Relaxed point defects in B12Si2Mg (Cm)

Each is one defect in a periodic cell, named by the atoms that it adds and removes. Nearby atoms may have rearranged, and its site needn't be the most stable one. Unless it was free, the lattice is the bulk crystal's, which may come from another functional.

One interstitial B atom (B97Mg8Si16, charge +3), loosely relaxed in r2SCAN:
121
Lattice="10.5514 0 -0.1628 0 -10.8886 0 2.4116 -5.4443 -9.9648" pbc="T T T"
B 9.428 -14.198 -9.992
B 9.419 -7.547 -9.983
B 4.152 -13.008 -9.909
B 4.065 -8.796 -9.904
B 7.975 -15.389 -9.849
B 2.692 -11.821 -9.766
B 2.659 -9.975 -9.765
B 7.99 -6.346 -9.845
B 8.805 -12.635 -9.26
B 8.808 -9.122 -9.254
B 3.512 -14.574 -9.18
B 11.905 -12.794 -9.198
B 11.905 -8.952 -9.186
B 3.515 -7.199 -9.183
B 6.642 -14.408 -9.123
B 6.664 -7.353 -9.095
B 12.355 -14.449 -8.82
B 12.355 -7.286 -8.814
B 7.09 -12.76 -8.743
B 7.103 -9.018 -8.718
B 8.256 -14.163 -8.48
B 8.282 -7.594 -8.465
B 2.967 -13.047 -8.392
B 2.963 -8.732 -8.386
Si 10.435 -12.04 -8.193
Si 10.433 -9.727 -8.18
Si 5.152 -15.124 -8.117
Si 5.231 -6.535 -8.012
Mg 3.815 -10.933 -7.565
Mg 9.117 -5.398 -7.646
Mg 8.457 -10.904 -7.522
Mg 3.151 -5.377 -7.412
Si 11.691 -6.597 -7.053
Si 11.68 -4.247 -7.056
Si 6.418 -12.065 -6.984
Si 6.417 -9.723 -6.97
B 8.567 -14.154 -6.675
B 8.567 -7.592 -6.674
B 3.287 -13.055 -6.585
B 3.29 -8.734 -6.6
B 9.753 -12.746 -6.423
B 9.746 -9.005 -6.429
B 4.448 -7.351 -6.342
B 4.468 -3.573 -6.326
B 10.193 -7.356 -6.052
B 4.92 -12.808 -5.96
B 4.92 -8.982 -5.97
B 10.191 -3.51 -6.039
B 8.031 -12.644 -5.89
B 8.034 -9.115 -5.898
B 2.752 -7.206 -5.824
B 2.748 -3.674 -5.799
B 8.859 -6.363 -5.305
B 8.858 -4.498 -5.301
B 3.583 -11.826 -5.213
B 3.583 -9.96 -5.222
B 7.408 -7.554 -5.18
B 7.41 -3.317 -5.166
B 2.129 -13.011 -5.072
B 2.124 -8.76 -5.096
B 10.855 -8.757 -5.06
B 10.858 -13.001 -5.043
B 5.583 -7.561 -4.982
B 5.588 -3.323 -4.964
B 9.392 -11.809 -4.918
B 9.394 -9.937 -4.922
B 4.115 -6.374 -4.835
B 4.12 -4.52 -4.828
B 10.243 -7.197 -4.332
B 10.238 -3.668 -4.318
B 8.056 -12.798 -4.174
B 4.969 -12.654 -4.232
B 4.968 -9.111 -4.249
B 8.06 -8.954 -4.181
B 2.779 -7.355 -4.101
B 2.786 -3.542 -4.081
B 8.513 -7.307 -3.808
B 8.518 -3.554 -3.796
B 3.27 -12.804 -3.72
B 3.24 -9.005 -3.733
B 9.681 -8.698 -3.553
B 9.679 -2.155 -3.551
B 4.4 -7.601 -3.466
B 4.414 -3.298 -3.458
Si 6.587 -12.028 -3.169
Si 6.597 -9.709 -3.158
Si 1.313 -6.6 -3.077
Si 1.309 -4.299 -3.085
Mg 9.804 -5.459 -2.798
Mg 4.555 -10.821 -2.708
Mg 10.145 -10.841 -2.742
Mg 5.306 -5.485 -2.722
Si 7.854 -6.611 -2.026
Si 7.85 -4.263 -2.03
Si 2.503 -1.108 -2.043
Si 2.571 -9.676 -1.945
B 9.97 -2.162 -1.751
B 10.004 -8.699 -1.739
B 4.725 -7.603 -1.661
B 4.744 -3.282 -1.676
B 5.91 -9.013 -1.402
B 5.917 -1.837 -1.413
B 0.632 -7.304 -1.321
B 0.612 -3.587 -1.343
B 6.349 -7.356 -1.023
B 9.472 -7.188 -0.954
B 9.464 -3.682 -0.955
B 6.353 -3.507 -1.027
B 1.045 -1.918 -0.973
B 4.205 -9.132 -0.875
B 1.07 -8.962 -0.936
B 4.208 -1.752 -0.881
B 10.289 -9.939 -0.365
B 10.272 -0.91 -0.375
B 5.016 -6.379 -0.283
B 5.052 -4.531 -0.28
B 8.838 -8.75 -0.226
B 3.652 -3.351 -0.163
B 8.848 -2.106 -0.231
B 3.568 -7.565 -0.148
B 2.654 -1.872 -0.047

One interstitial B atom (B97Mg8Si16, charge -1), loosely relaxed in r2SCAN:
121
Lattice="10.5514 0 -0.1628 0 -10.8886 0 2.4116 -5.4443 -9.9648" pbc="T T T"
B 9.426 -14.191 -10.013
B 9.428 -7.583 -10.011
B 7.997 -15.394 -9.857
B 4.147 -13.115 -9.923
B 4.147 -8.661 -9.924
B 7.996 -6.379 -9.859
B 2.731 -11.871 -9.756
B 2.732 -9.903 -9.755
B 3.436 -14.828 -9.275
B 8.822 -12.625 -9.284
B 8.823 -9.147 -9.281
B 3.442 -6.951 -9.279
B 11.92 -12.842 -9.214
B 11.922 -8.932 -9.211
B 6.671 -14.394 -9.111
B 6.673 -7.381 -9.115
B 4.236 -5.44 -8.985
B 12.322 -14.51 -8.87
B 12.326 -7.266 -8.869
B 7.107 -12.75 -8.755
B 7.105 -9.026 -8.754
B 8.301 -14.146 -8.506
B 8.302 -7.628 -8.506
B 2.995 -13.155 -8.415
B 2.998 -8.624 -8.415
Si 10.461 -12.044 -8.204
Si 10.463 -9.732 -8.2
Si 5.43 -6.554 -7.879
Si 5.439 -4.34 -7.87
Mg 3.704 -10.892 -7.65
Mg 8.455 -10.887 -7.599
Mg 7.912 -5.445 -7.439
Si 11.679 -6.591 -7.1
Mg 3.257 -5.441 -7.059
Si 11.677 -4.296 -7.099
Si 6.429 -12.054 -6.989
Si 6.43 -9.724 -6.986
B 8.616 -14.152 -6.7
B 8.615 -7.623 -6.698
B 3.312 -13.068 -6.621
B 3.315 -8.71 -6.622
B 9.767 -12.751 -6.438
B 9.765 -9.026 -6.435
B 4.488 -7.349 -6.311
B 4.485 -3.541 -6.307
B 10.227 -7.367 -6.061
B 10.227 -3.521 -6.057
B 4.933 -12.79 -5.959
B 4.935 -8.99 -5.956
B 8.048 -12.646 -5.91
B 8.048 -9.13 -5.908
B 2.743 -7.236 -5.816
B 2.739 -3.65 -5.813
B 8.892 -6.386 -5.324
B 8.892 -4.502 -5.324
B 3.59 -11.817 -5.235
B 3.592 -9.96 -5.235
B 7.427 -7.583 -5.177
B 7.426 -3.302 -5.178
B 2.143 -13.002 -5.084
B 10.859 -13.011 -5.056
B 2.144 -8.771 -5.087
B 10.86 -8.764 -5.059
B 5.588 -3.293 -4.951
B 9.402 -11.818 -4.917
B 9.402 -9.955 -4.917
B 5.59 -7.593 -4.949
B 4.125 -6.39 -4.809
B 4.126 -4.496 -4.808
B 10.245 -7.203 -4.334
B 10.245 -3.682 -4.332
B 8.065 -12.797 -4.189
B 4.961 -12.632 -4.23
B 4.961 -9.142 -4.228
B 8.067 -8.976 -4.186
B 2.784 -7.371 -4.095
B 2.784 -3.511 -4.09
B 8.527 -7.319 -3.819
B 8.525 -3.566 -3.817
B 3.25 -12.748 -3.714
B 3.248 -9.023 -3.713
B 9.678 -8.72 -3.559
B 9.676 -2.165 -3.557
B 4.403 -7.609 -3.451
B 4.405 -3.277 -3.452
Si 6.595 -12.045 -3.165
Si 6.595 -9.728 -3.162
Si 1.317 -6.598 -3.085
Si 1.317 -4.286 -3.082
Mg 10.521 -10.888 -2.765
Mg 9.866 -5.444 -2.658
Mg 4.579 -10.888 -2.573
Mg 5.249 -5.444 -2.625
Si 7.847 -6.614 -2.056
Si 7.849 -4.272 -2.052
Si 2.569 -9.727 -1.946
Si 2.57 -1.156 -1.945
B 9.976 -8.706 -1.786
B 9.975 -2.179 -1.784
B 4.712 -7.612 -1.652
B 4.716 -3.272 -1.654
B 5.899 -9.014 -1.408
B 5.901 -1.874 -1.409
B 0.622 -7.33 -1.334
B 0.621 -3.558 -1.332
B 1.026 -8.993 -0.997
B 6.344 -7.354 -1.039
B 9.47 -7.184 -0.967
B 9.472 -3.703 -0.965
B 6.346 -3.534 -1.037
B 1.026 -1.896 -0.995
B 4.192 -9.137 -0.866
B 4.193 -1.75 -0.867
B 10.147 -9.965 -0.474
B 10.148 -0.923 -0.472
B 8.807 -8.743 -0.262
B 5.001 -6.375 -0.291
B 5.002 -4.513 -0.292
B 8.809 -2.142 -0.261
B 3.554 -7.604 -0.143
B 3.555 -3.286 -0.145

One interstitial B atom (B97Mg8Si16, charge +2, atomic moments summing to 0.5 μB), loosely relaxed in r2SCAN:
121
Lattice="10.5514 0 -0.1628 0 -10.8886 0 2.4116 -5.4443 -9.9648" pbc="T T T"
B 9.426 -14.2 -9.99
B 9.418 -7.535 -9.99
B 4.148 -13.004 -9.91
B 4.14 -8.824 -9.909
B 7.994 -6.345 -9.85
B 7.975 -15.39 -9.849
B 2.684 -11.818 -9.77
B 2.648 -9.97 -9.769
B 8.804 -12.637 -9.257
B 8.802 -9.122 -9.26
B 3.511 -14.573 -9.181
B 11.902 -12.795 -9.198
B 11.901 -8.957 -9.196
B 3.517 -7.191 -9.166
B 6.638 -14.41 -9.119
B 6.646 -7.345 -9.11
B 12.355 -14.448 -8.82
B 12.369 -7.299 -8.812
B 7.091 -12.76 -8.74
B 7.091 -9.016 -8.731
B 8.252 -14.165 -8.479
B 8.256 -7.593 -8.468
B 2.964 -13.045 -8.396
B 2.968 -8.744 -8.391
Si 10.435 -12.037 -8.192
Si 10.428 -9.721 -8.184
Si 5.146 -15.138 -8.121
Si 5.212 -6.54 -8.019
Mg 9.11 -5.411 -7.664
Mg 3.824 -10.916 -7.603
Mg 8.445 -10.894 -7.546
Mg 3.156 -5.389 -7.416
Si 11.698 -6.6 -7.056
Si 11.674 -4.254 -7.059
Si 6.414 -12.063 -6.982
Si 6.42 -9.718 -6.974
B 8.567 -14.156 -6.676
B 8.562 -7.594 -6.674
B 3.286 -13.051 -6.591
B 3.292 -8.739 -6.599
B 9.751 -12.745 -6.425
B 9.745 -9.006 -6.429
B 4.457 -7.352 -6.339
B 4.467 -3.573 -6.335
B 10.193 -7.354 -6.053
B 4.917 -12.808 -5.964
B 4.921 -8.987 -5.963
B 10.19 -3.512 -6.041
B 8.031 -12.642 -5.891
B 8.034 -9.116 -5.897
B 2.757 -7.211 -5.82
B 2.749 -3.676 -5.809
B 8.859 -6.364 -5.305
B 8.857 -4.499 -5.302
B 3.582 -11.826 -5.218
B 3.585 -9.963 -5.22
B 7.409 -7.557 -5.175
B 7.41 -3.314 -5.166
B 2.13 -13.014 -5.079
B 2.128 -8.764 -5.093
B 10.854 -8.756 -5.059
B 10.856 -13.002 -5.047
B 5.583 -7.568 -4.975
B 5.584 -3.324 -4.969
B 9.393 -11.808 -4.915
B 9.395 -9.938 -4.918
B 4.117 -6.378 -4.833
B 4.119 -4.52 -4.834
B 10.241 -7.195 -4.33
B 10.238 -3.669 -4.319
B 8.057 -12.796 -4.173
B 4.964 -12.656 -4.236
B 4.967 -9.117 -4.24
B 8.061 -8.955 -4.178
B 2.781 -7.359 -4.098
B 2.783 -3.545 -4.09
B 8.515 -7.307 -3.805
B 8.518 -3.553 -3.795
B 3.261 -12.802 -3.725
B 3.242 -9.009 -3.725
B 9.68 -8.702 -3.55
B 4.403 -7.602 -3.461
B 4.41 -3.298 -3.459
B 9.683 -2.153 -3.549
Si 6.584 -12.036 -3.169
Si 6.603 -9.709 -3.156
Si 1.318 -6.605 -3.079
Si 1.304 -4.293 -3.081
Mg 10.28 -10.846 -2.751
Mg 9.814 -5.448 -2.769
Mg 4.559 -10.835 -2.686
Mg 5.28 -5.47 -2.696
Si 7.847 -6.611 -2.029
Si 7.851 -4.259 -2.029
Si 2.525 -1.114 -2.038
Si 2.569 -9.674 -1.939
B 9.999 -8.703 -1.739
B 4.724 -7.603 -1.656
B 4.734 -3.293 -1.667
B 9.991 -2.161 -1.749
B 5.908 -9.014 -1.399
B 5.904 -1.849 -1.416
B 0.626 -7.304 -1.322
B 0.621 -3.58 -1.33
B 6.348 -7.357 -1.021
B 9.467 -7.189 -0.954
B 6.355 -3.511 -1.018
B 1.058 -1.906 -0.963
B 4.202 -9.131 -0.87
B 1.066 -8.961 -0.937
B 9.467 -3.684 -0.949
B 4.206 -1.741 -0.9
B 10.282 -9.941 -0.363
B 10.263 -0.906 -0.37
B 5.019 -6.377 -0.278
B 5.057 -4.526 -0.279
B 8.837 -8.75 -0.226
B 3.577 -3.376 -0.15
B 8.848 -2.094 -0.227
B 3.567 -7.563 -0.144
B 2.648 -1.775 -0.044

Mg in place of one Si atom (B96Mg9Si15, charge +2), loosely relaxed in r2SCAN:
120
Lattice="10.5514 0 -0.1628 0 -10.8886 0 2.4116 -5.4443 -9.9648" pbc="T T T"
B 9.428 -14.246 -10.021
B 9.425 -7.591 -10.018
B 8.004 -15.472 -9.909
B 4.149 -13.054 -9.871
B 4.154 -8.726 -9.92
B 7.99 -6.413 -9.897
B 2.686 -11.813 -9.757
B 2.697 -9.928 -9.76
B 8.8 -9.147 -9.275
B 6.661 -14.563 -9.211
B 3.419 -14.505 -9.171
B 11.879 -12.795 -9.208
B 8.763 -12.709 -9.247
B 11.912 -8.952 -9.186
B 6.656 -7.376 -9.162
B 3.513 -7.129 -9.213
B 12.329 -14.457 -8.807
B 7.084 -9.018 -8.755
B 12.369 -7.287 -8.834
B 7.029 -12.877 -8.722
B 8.227 -14.262 -8.488
B 8.256 -7.616 -8.502
B 2.935 -13.024 -8.368
B 2.991 -8.671 -8.405
Si 10.403 -12.07 -8.19
Si 10.431 -9.736 -8.192
Si 5.236 -6.503 -8.234
Mg 9.331 -5.538 -7.848
Mg 8.409 -10.883 -7.612
Mg 3.763 -10.846 -7.622
Mg 3.301 -5.285 -7.436
Si 11.738 -6.593 -7.068
Si 11.664 -4.269 -7.054
Si 6.375 -12.059 -6.994
Si 6.411 -9.698 -6.994
Mg 6.219 -4.368 -7.01
B 8.563 -14.211 -6.68
B 8.584 -7.603 -6.695
B 3.205 -13.007 -6.581
B 3.311 -8.664 -6.622
B 9.716 -12.773 -6.435
B 9.756 -9.02 -6.436
B 4.494 -7.23 -6.341
B 4.27 -3.522 -6.316
B 10.214 -7.357 -6.057
B 4.855 -12.801 -5.999
B 4.935 -8.911 -5.992
B 10.168 -3.542 -6.044
B 8.001 -12.659 -5.915
B 8.043 -9.127 -5.91
B 2.785 -7.158 -5.819
B 2.663 -3.635 -5.774
B 8.867 -6.387 -5.306
B 8.863 -4.543 -5.297
B 3.548 -11.788 -5.232
B 3.585 -9.908 -5.25
B 7.428 -7.563 -5.176
B 7.404 -3.331 -5.175
B 2.071 -12.973 -5.06
B 10.867 -8.761 -5.068
B 2.142 -8.73 -5.108
B 10.806 -13.009 -5.045
B 5.598 -7.532 -4.972
B 5.482 -3.313 -4.988
B 9.358 -11.831 -4.925
B 9.394 -9.963 -4.927
B 4.106 -6.335 -4.813
B 4.04 -4.489 -4.797
B 4.927 -12.647 -4.266
B 4.968 -9.092 -4.26
B 10.246 -7.216 -4.319
B 10.214 -3.687 -4.312
B 8.021 -12.818 -4.195
B 8.067 -8.981 -4.187
B 2.783 -7.334 -4.096
B 2.722 -3.495 -4.059
B 8.524 -7.341 -3.799
B 8.489 -3.586 -3.797
B 3.22 -12.744 -3.727
B 3.245 -8.98 -3.737
B 9.692 -8.743 -3.552
B 4.401 -7.591 -3.457
B 4.361 -3.286 -3.455
B 9.633 -2.173 -3.544
Si 6.563 -12.056 -3.188
Si 6.588 -9.751 -3.195
Si 1.317 -6.599 -3.063
Si 1.282 -4.283 -3.05
Mg 10.477 -10.91 -2.774
Mg 4.538 -10.882 -2.694
Mg 9.807 -5.467 -2.74
Mg 5.208 -5.457 -2.616
Si 2.559 -9.728 -1.98
Si 7.843 -6.643 -2.02
Si 7.846 -4.296 -2.017
Si 2.574 -1.17 -1.959
B 10.006 -8.734 -1.739
B 4.711 -7.643 -1.653
B 4.715 -3.297 -1.671
B 9.975 -2.161 -1.744
B 5.911 -9.052 -1.436
B 5.906 -1.903 -1.438
B 0.638 -7.325 -1.301
B 0.612 -3.558 -1.31
B 6.327 -7.401 -1.009
B 9.479 -7.212 -0.951
B 6.337 -3.561 -1.034
B 1.058 -1.894 -0.969
B 4.197 -9.194 -0.918
B 1.085 -8.995 -0.922
B 9.466 -3.682 -0.946
B 4.204 -1.768 -0.904
B 10.271 -9.964 -0.361
B 10.267 -0.918 -0.378
B 4.982 -6.44 -0.255
B 4.995 -4.538 -0.274
B 8.833 -8.776 -0.237
B 3.561 -3.316 -0.163
B 8.836 -2.125 -0.231
B 3.54 -7.669 -0.13

Mg in place of one Si atom (B96Mg9Si15, charge +4), loosely relaxed in r2SCAN:
120
Lattice="10.5514 0 -0.1628 0 -10.8886 0 2.4116 -5.4443 -9.9648" pbc="T T T"
B 9.471 -14.222 -10.031
B 9.433 -7.57 -9.988
B 4.161 -12.971 -9.92
B 4.152 -8.771 -9.919
B 7.99 -15.404 -9.84
B 2.709 -11.791 -9.788
B 2.705 -9.945 -9.789
B 7.967 -6.392 -9.823
B 8.871 -12.647 -9.327
B 8.795 -9.145 -9.282
B 3.536 -14.536 -9.191
B 11.924 -12.787 -9.209
B 11.902 -8.971 -9.199
B 3.53 -7.212 -9.187
B 6.65 -14.383 -9.12
B 6.627 -7.391 -9.1
B 7.235 -12.752 -8.957
B 12.378 -14.431 -8.829
B 7.093 -9.06 -8.769
B 12.362 -7.326 -8.824
B 8.301 -14.149 -8.505
B 8.251 -7.645 -8.469
B 3.003 -13.013 -8.421
B 2.991 -8.724 -8.411
Si 5.14 -15.202 -8.154
Si 10.438 -12.032 -8.198
Si 10.386 -9.732 -8.177
Si 5.158 -6.625 -8.097
Mg 3.077 -5.472 -7.691
Mg 9.131 -5.504 -7.704
Mg 8.27 -10.998 -7.65
Mg 2.43 -10.823 -7.444
Mg 6.379 -13.244 -7.062
Si 11.701 -6.617 -7.053
Si 11.708 -4.259 -7.069
Si 6.46 -9.556 -6.908
B 8.613 -14.135 -6.697
B 8.575 -7.647 -6.682
B 3.274 -12.993 -6.62
B 3.306 -8.724 -6.607
B 9.788 -12.725 -6.42
B 9.769 -9.032 -6.404
B 4.482 -3.539 -6.358
B 4.479 -7.327 -6.346
B 10.202 -7.364 -6.05
B 10.219 -3.517 -6.043
B 8.104 -9.189 -5.857
B 4.894 -9.006 -5.942
B 8.183 -12.616 -5.828
B 2.777 -7.193 -5.814
B 2.767 -3.66 -5.813
B 4.697 -12.811 -5.746
B 8.853 -6.387 -5.327
B 8.869 -4.506 -5.316
B 3.508 -11.746 -5.174
B 3.564 -9.937 -5.205
B 7.413 -7.607 -5.173
B 7.436 -3.262 -5.157
B 2.116 -12.994 -5.056
B 2.137 -8.742 -5.077
B 10.877 -13 -5.03
B 10.878 -8.749 -5.042
B 5.589 -7.597 -4.974
B 9.455 -11.79 -4.876
B 9.448 -9.952 -4.878
B 5.58 -3.26 -4.939
B 4.143 -6.37 -4.845
B 4.135 -4.501 -4.834
B 10.24 -7.187 -4.327
B 10.224 -3.673 -4.329
B 8.08 -12.76 -4.151
B 4.963 -12.603 -4.154
B 4.951 -9.128 -4.221
B 8.091 -8.985 -4.146
B 2.8 -7.332 -4.096
B 2.812 -3.507 -4.102
B 8.542 -7.324 -3.817
B 8.532 -3.55 -3.802
B 3.221 -12.743 -3.676
B 3.249 -8.987 -3.704
B 9.709 -8.715 -3.531
B 4.413 -7.593 -3.462
B 9.698 -2.146 -3.517
B 4.4 -3.272 -3.429
Si 6.594 -9.719 -3.158
Si 6.619 -12.016 -3.11
Si 1.325 -6.569 -3.104
Si 1.32 -4.27 -3.097
Mg 10.509 -10.869 -2.696
Mg 5.287 -5.443 -2.71
Mg 9.913 -5.429 -2.569
Mg 4.595 -10.869 -2.491
Si 7.869 -6.609 -2.079
Si 7.852 -4.26 -2.049
Si 2.573 -9.691 -1.948
Si 2.572 -1.144 -1.913
B 10.019 -8.703 -1.742
B 4.742 -7.591 -1.694
B 4.731 -3.277 -1.652
B 9.998 -2.149 -1.729
B 5.899 -9.011 -1.389
B 5.904 -1.868 -1.381
B 0.641 -7.289 -1.33
B 0.631 -3.553 -1.329
B 6.389 -7.364 -1.087
B 9.48 -7.189 -0.962
B 9.47 -3.67 -0.958
B 6.362 -3.521 -1.036
B 4.203 -9.101 -0.876
B 1.091 -8.939 -0.943
B 1.072 -1.912 -0.936
B 4.195 -1.768 -0.857
B 10.302 -9.936 -0.365
B 5.05 -6.341 -0.376
B 10.289 -0.924 -0.355
B 5.031 -4.515 -0.318
B 8.867 -8.758 -0.245
B 3.569 -7.525 -0.176
B 3.555 -3.334 -0.154
B 8.838 -2.115 -0.225

Mg in place of one Si atom (B96Mg9Si15, charge -2), loosely relaxed in r2SCAN:
120
Lattice="10.5514 0 -0.1628 0 -10.8886 0 2.4116 -5.4443 -9.9648" pbc="T T T"
B 9.454 -14.246 -10.043
B 9.421 -7.578 -9.991
B 7.981 -15.415 -9.869
B 4.158 -13.017 -9.902
B 4.144 -8.78 -9.892
B 7.974 -6.376 -9.863
B 2.694 -11.831 -9.758
B 2.687 -9.981 -9.746
B 8.874 -12.688 -9.327
B 8.786 -9.137 -9.256
B 3.535 -14.567 -9.164
B 11.9 -12.813 -9.217
B 11.888 -9 -9.178
B 3.523 -7.228 -9.158
B 6.659 -14.395 -9.118
B 6.632 -7.344 -9.124
B 7.211 -12.766 -8.863
B 12.359 -14.464 -8.823
B 12.36 -7.348 -8.812
B 7.077 -8.989 -8.729
B 8.296 -14.166 -8.519
B 8.247 -7.602 -8.486
B 2.938 -13.056 -8.38
B 2.966 -8.763 -8.381
Si 10.448 -12.055 -8.179
Si 10.385 -9.764 -8.174
Si 5.162 -15.159 -8.085
Si 5.159 -6.599 -8.099
Mg 8.283 -11.033 -7.653
Mg 9.03 -5.438 -7.655
Mg 4.028 -10.959 -7.51
Mg 3.144 -5.447 -7.52
Si 11.684 -6.636 -7.062
Si 11.674 -4.298 -7.059
Mg 6.363 -12.315 -6.997
Si 6.389 -9.736 -7.013
B 8.608 -14.146 -6.673
B 8.564 -7.625 -6.677
B 3.188 -13.08 -6.554
B 3.291 -8.74 -6.592
B 9.822 -12.783 -6.399
B 9.73 -9.04 -6.419
B 4.467 -7.314 -6.341
B 4.418 -3.562 -6.321
B 10.189 -7.381 -6.05
B 4.925 -8.972 -5.975
B 10.218 -3.554 -6.012
B 4.736 -12.78 -5.91
B 8.165 -12.59 -5.884
B 8.007 -9.152 -5.91
B 2.759 -7.208 -5.82
B 2.717 -3.726 -5.78
B 8.856 -6.39 -5.307
B 8.857 -4.51 -5.305
B 3.489 -11.838 -5.166
B 3.55 -9.958 -5.211
B 7.414 -7.583 -5.169
B 7.422 -3.247 -5.205
B 2.132 -8.759 -5.089
B 10.853 -8.768 -5.055
B 10.871 -13.054 -5.003
B 2.089 -13.047 -5.033
B 5.575 -7.575 -4.971
B 5.552 -3.258 -4.997
B 9.45 -11.84 -4.878
B 9.417 -9.969 -4.899
B 4.114 -6.378 -4.821
B 4.109 -4.518 -4.811
B 4.953 -9.135 -4.251
B 10.243 -7.214 -4.321
B 10.226 -3.708 -4.288
B 8.089 -12.794 -4.175
B 4.902 -12.652 -4.218
B 8.066 -8.987 -4.182
B 2.784 -7.361 -4.094
B 2.768 -3.56 -4.063
B 8.533 -7.327 -3.815
B 8.502 -3.571 -3.803
B 3.201 -12.796 -3.671
B 3.238 -9.011 -3.718
B 9.693 -8.741 -3.547
B 4.412 -7.61 -3.473
B 9.689 -2.185 -3.508
B 4.389 -3.299 -3.442
Si 6.58 -12.06 -3.189
Si 6.581 -9.751 -3.193
Si 1.314 -6.614 -3.076
Si 1.301 -4.319 -3.047
Mg 10.53 -10.912 -2.767
Mg 5.23 -5.452 -2.664
Mg 4.569 -10.903 -2.603
Mg 9.863 -5.459 -2.646
Si 7.863 -6.635 -2.066
Si 2.572 -9.724 -1.952
Si 7.84 -4.281 -2.038
Si 2.561 -1.181 -1.926
B 10.021 -8.742 -1.742
B 4.739 -7.626 -1.69
B 4.727 -3.283 -1.651
B 10.005 -2.185 -1.719
B 5.909 -9.049 -1.429
B 5.91 -1.87 -1.41
B 0.64 -7.328 -1.314
B 0.626 -3.596 -1.293
B 6.381 -7.401 -1.081
B 9.476 -7.224 -0.966
B 6.35 -3.526 -1.018
B 4.205 -9.145 -0.882
B 1.09 -8.977 -0.925
B 9.464 -3.701 -0.941
B 1.072 -1.938 -0.914
B 4.195 -1.759 -0.87
B 10.305 -9.969 -0.361
B 10.292 -0.955 -0.35
B 8.862 -8.785 -0.253
B 5.056 -6.398 -0.345
B 5.02 -4.509 -0.293
B 3.608 -7.578 -0.165
B 8.843 -2.146 -0.216
B 3.573 -3.318 -0.138

Mg in place of one Si atom (B96Mg9Si15, charge +3, atomic moments summing to 0.6 μB), loosely relaxed in r2SCAN:
120
Lattice="10.5514 0 -0.1628 0 -10.8886 0 2.4116 -5.4443 -9.9648" pbc="T T T"
B 9.414 -14.245 -10.009
B 9.418 -7.58 -10.011
B 7.978 -15.463 -9.897
B 4.152 -13.049 -9.902
B 4.145 -8.732 -9.923
B 7.977 -6.396 -9.893
B 2.691 -11.822 -9.762
B 2.691 -9.936 -9.763
B 3.401 -14.513 -9.256
B 8.789 -9.136 -9.269
B 6.658 -14.485 -9.216
B 11.893 -12.813 -9.199
B 8.764 -12.697 -9.245
B 11.901 -8.958 -9.195
B 6.65 -7.346 -9.158
B 3.485 -7.145 -9.22
B 12.343 -14.485 -8.817
B 12.355 -7.294 -8.839
B 7.025 -12.837 -8.721
B 7.073 -8.999 -8.746
B 8.211 -14.249 -8.47
B 8.247 -7.603 -8.495
B 2.969 -13.055 -8.38
B 2.975 -8.682 -8.405
Si 10.414 -12.065 -8.185
Si 10.429 -9.733 -8.193
Si 5.156 -6.57 -8.212
Mg 9.392 -5.552 -7.9
Mg 8.417 -10.876 -7.595
Mg 3.772 -10.844 -7.63
Mg 3.277 -5.286 -7.435
Si 11.738 -6.604 -7.067
Si 6.387 -12.053 -6.983
Si 6.41 -9.695 -6.988
Si 11.677 -4.276 -7.049
Mg 6.334 -4.491 -6.916
B 8.565 -14.203 -6.674
B 8.576 -7.593 -6.694
B 3.243 -13.031 -6.594
B 3.299 -8.673 -6.62
B 9.723 -12.768 -6.434
B 9.749 -9.014 -6.437
B 4.478 -7.246 -6.331
B 4.324 -3.516 -6.257
B 10.205 -7.351 -6.06
B 4.883 -12.796 -5.985
B 4.929 -8.919 -5.989
B 10.175 -3.54 -6.05
B 8.013 -12.651 -5.908
B 8.038 -9.12 -5.908
B 2.776 -7.167 -5.814
B 2.689 -3.653 -5.781
B 3.584 -9.917 -5.254
B 8.861 -6.379 -5.309
B 8.867 -4.54 -5.297
B 3.558 -11.796 -5.238
B 7.42 -7.556 -5.175
B 7.42 -3.321 -5.161
B 2.088 -12.984 -5.075
B 10.819 -13.012 -5.054
B 10.861 -8.757 -5.07
B 2.134 -8.738 -5.106
B 5.591 -7.537 -4.968
B 5.518 -3.308 -4.963
B 9.367 -11.827 -4.925
B 9.389 -9.957 -4.93
B 4.106 -6.347 -4.809
B 4.059 -4.505 -4.785
B 4.938 -12.643 -4.253
B 4.964 -9.099 -4.258
B 10.238 -7.21 -4.323
B 10.223 -3.687 -4.316
B 8.034 -12.812 -4.186
B 8.059 -8.974 -4.187
B 2.779 -7.342 -4.093
B 2.736 -3.503 -4.062
B 8.519 -7.334 -3.798
B 8.502 -3.584 -3.793
B 3.229 -12.751 -3.734
B 3.245 -8.988 -3.742
B 9.682 -8.735 -3.558
B 4.398 -7.594 -3.457
B 9.646 -2.173 -3.546
B 4.37 -3.283 -3.447
Si 6.576 -12.056 -3.177
Si 6.586 -9.74 -3.189
Si 1.313 -6.6 -3.074
Si 1.288 -4.288 -3.057
Mg 10.456 -10.908 -2.792
Mg 4.549 -10.885 -2.68
Mg 9.811 -5.461 -2.735
Mg 5.206 -5.452 -2.609
Si 2.553 -9.726 -1.995
Si 7.838 -6.645 -2.013
Si 7.834 -4.294 -2.017
Si 2.566 -1.172 -1.969
B 9.989 -8.732 -1.759
B 9.975 -2.165 -1.75
B 4.708 -7.633 -1.655
B 4.711 -3.286 -1.664
B 5.899 -9.047 -1.428
B 5.9 -1.891 -1.431
B 0.624 -7.319 -1.318
B 0.609 -3.564 -1.316
B 1.071 -8.994 -0.969
B 6.32 -7.397 -1.003
B 9.46 -3.685 -0.952
B 6.332 -3.548 -1.026
B 1.054 -1.9 -0.973
B 4.178 -9.178 -0.913
B 9.478 -7.219 -0.945
B 4.194 -1.758 -0.903
B 10.256 -9.975 -0.393
B 10.259 -0.925 -0.391
B 4.983 -6.417 -0.256
B 4.987 -4.521 -0.268
B 8.826 -8.784 -0.241
B 3.551 -3.301 -0.156
B 8.828 -2.125 -0.237
B 3.535 -7.636 -0.141
